Relaxed structures: ScNi2Ge3

In ScNi2Ge3, one Ni atom in 8 (5-fold site) was replaced by Co or Pt. All runs used one cell of 24 atoms, in which the atoms and the lattice relaxed.

ScNi2Ge3 (Fmmm), relaxed in r2SCAN:
{"group": "Fmmm", "cell": {"a": 5.572, "b": 5.573, "c": 23.913}, "sites": [["Ge", "8i", 0, 0, 0.3045], ["Ge", "16j", 0.25, 0.25, 0.052], ["Ni", "8f", 0.25, 0.25, 0.25], ["Ni", "8i", 0, 0, 0.3996], ["Sc", "8i", 0, 0, 0.154]]}

ScNi2Ge3 (started in Fmmm), relaxed in PBEsol (doubtful: it relaxed to a cell whose proportions differ from the given one's by over 8%):
{"group": "I4/mmm", "cell": {"a": 3.916, "c": 23.898}, "sites": [["Ge", "4e", 0, 0, 0.3045], ["Ge", "8g", 0, 0.5, 0.052], ["Ni", "4d", 0, 0.5, 0.25], ["Ni", "4e", 0, 0, 0.399], ["Sc", "4e", 0, 0, 0.1538]]}

Co substituting for Ni (5-fold site) in ScNi2Ge3 (Fmmm), 1 in 8, relaxed in r2SCAN:
24
Lattice="-3.9458 3.9458 0 -3.9465 -3.9465 0 -1.9733 -1.9733 11.9173" pbc="T T T"
Ge -3.947 -1.977 1.238
Ge -5.922 -0.001 1.238
Ge -1.97 0 1.238
Ge -3.945 1.976 1.238
Ni -5.919 -1.974 2.397
Ni -1.973 -1.973 2.395
Sc -3.947 -3.947 3.669
Sc -3.946 0 3.666
Ge -5.919 -1.974 4.668
Ge -1.973 -1.973 4.667
Ni -5.913 -3.947 5.96
Ni -7.893 -1.968 5.96
Ni -3.946 -1.98 5.96
Ni -5.926 0 5.96
Ge -3.946 0 7.249
Ge -3.947 -3.947 7.294
Sc -5.919 -1.974 8.256
Sc -1.973 -1.973 8.261
Co -3.947 -3.947 9.54
Ni -3.946 0 9.519
Ge -5.915 -3.944 10.658
Ge -7.89 -1.97 10.658
Ge -3.949 -1.978 10.658
Ge -5.924 -0.004 10.658

Co substituting for Ni (5-fold site) in ScNi2Ge3 (Fmmm), 1 in 8, relaxed in PBEsol (doubtful: it relaxed to a cell whose proportions differ from the given one's by over 8%):
24
Lattice="-3.9218 3.9218 0 -3.9226 -3.9226 0 -1.9613 -1.9613 11.905" pbc="T T T"
Ge -3.924 -1.963 1.236
Ge -5.885 -0.002 1.236
Ge -1.959 0.001 1.236
Ge -3.921 1.962 1.236
Ni -5.884 -1.962 2.409
Ni -1.961 -1.961 2.405
Sc -3.923 -3.923 3.661
Sc -3.922 0 3.66
Ge -5.884 -1.962 4.664
Ge -1.961 -1.961 4.662
Ni -5.877 -3.924 5.955
Ni -7.845 -1.955 5.955
Ni -3.922 -1.968 5.955
Ni -5.89 0 5.955
Ge -3.922 0 7.24
Ge -3.923 -3.923 7.285
Sc -5.884 -1.962 8.25
Sc -1.961 -1.961 8.253
Co -3.923 -3.923 9.518
Ni -3.922 0 9.495
Ge -5.88 -3.921 10.649
Ge -7.843 -1.958 10.649
Ge -3.924 -1.965 10.649
Ge -5.887 -0.002 10.649

Pt substituting for Ni (5-fold site) in ScNi2Ge3 (Fmmm), 1 in 8, relaxed in r2SCAN:
24
Lattice="-3.9761 3.9761 0 -3.9757 -3.9757 0 -1.9878 -1.9878 12.0407" pbc="T T T"
Ge -3.971 -1.999 1.305
Ge -5.975 0.005 1.305
Ge -1.977 -0.005 1.305
Ge -3.981 2 1.305
Ni -5.964 -1.988 2.428
Ni -1.988 -1.988 2.432
Sc -3.976 0 3.683
Sc -3.976 -3.976 3.753
Ge -5.964 -1.988 4.706
Ge -1.988 -1.988 4.706
Ni -3.975 -1.943 5.981
Ni -5.919 0.001 5.981
Ni -2.033 0 5.981
Ni -3.976 1.943 5.981
Ge -3.976 -3.976 7.146
Ge -3.976 0 7.34
Sc -5.964 -1.988 8.26
Sc -1.988 -1.988 8.269
Pt -3.976 -3.976 9.559
Ni -3.976 0 9.609
Ge -6.042 -3.968 10.863
Ge -7.945 -2.066 10.863
Ge -3.983 -1.91 10.863
Ge -5.886 -0.007 10.863

Pt substituting for Ni (5-fold site) in ScNi2Ge3 (Fmmm), 1 in 8, relaxed in PBEsol (doubtful: it relaxed to a cell whose proportions differ from the given one's by over 8%):
24
Lattice="-3.9501 3.9501 0 -3.9503 -3.9503 0 -1.9752 -1.9752 12.0412" pbc="T T T"
Ge -3.945 -1.982 1.305
Ge -5.932 0.005 1.305
Ge -1.968 -0.005 1.305
Ge -3.955 1.982 1.305
Ni -5.925 -1.975 2.442
Ni -1.975 -1.975 2.451
Sc -3.95 -3.95 3.744
Sc -3.95 0 3.68
Ge -5.925 -1.975 4.704
Ge -1.975 -1.975 4.709
Ni -3.952 -1.925 5.981
Ni -5.875 -0.001 5.981
Ni -2.025 0.001 5.981
Ni -3.949 1.925 5.981
Ge -3.95 -3.95 7.136
Ge -3.95 0 7.347
Sc -5.925 -1.975 8.264
Sc -1.975 -1.975 8.267
Pt -3.95 -3.95 9.534
Ni -3.95 0 9.605
Ge -5.995 -3.947 10.866
Ge -7.897 -2.045 10.866
Ge -3.954 -1.906 10.866
Ge -5.856 -0.004 10.866
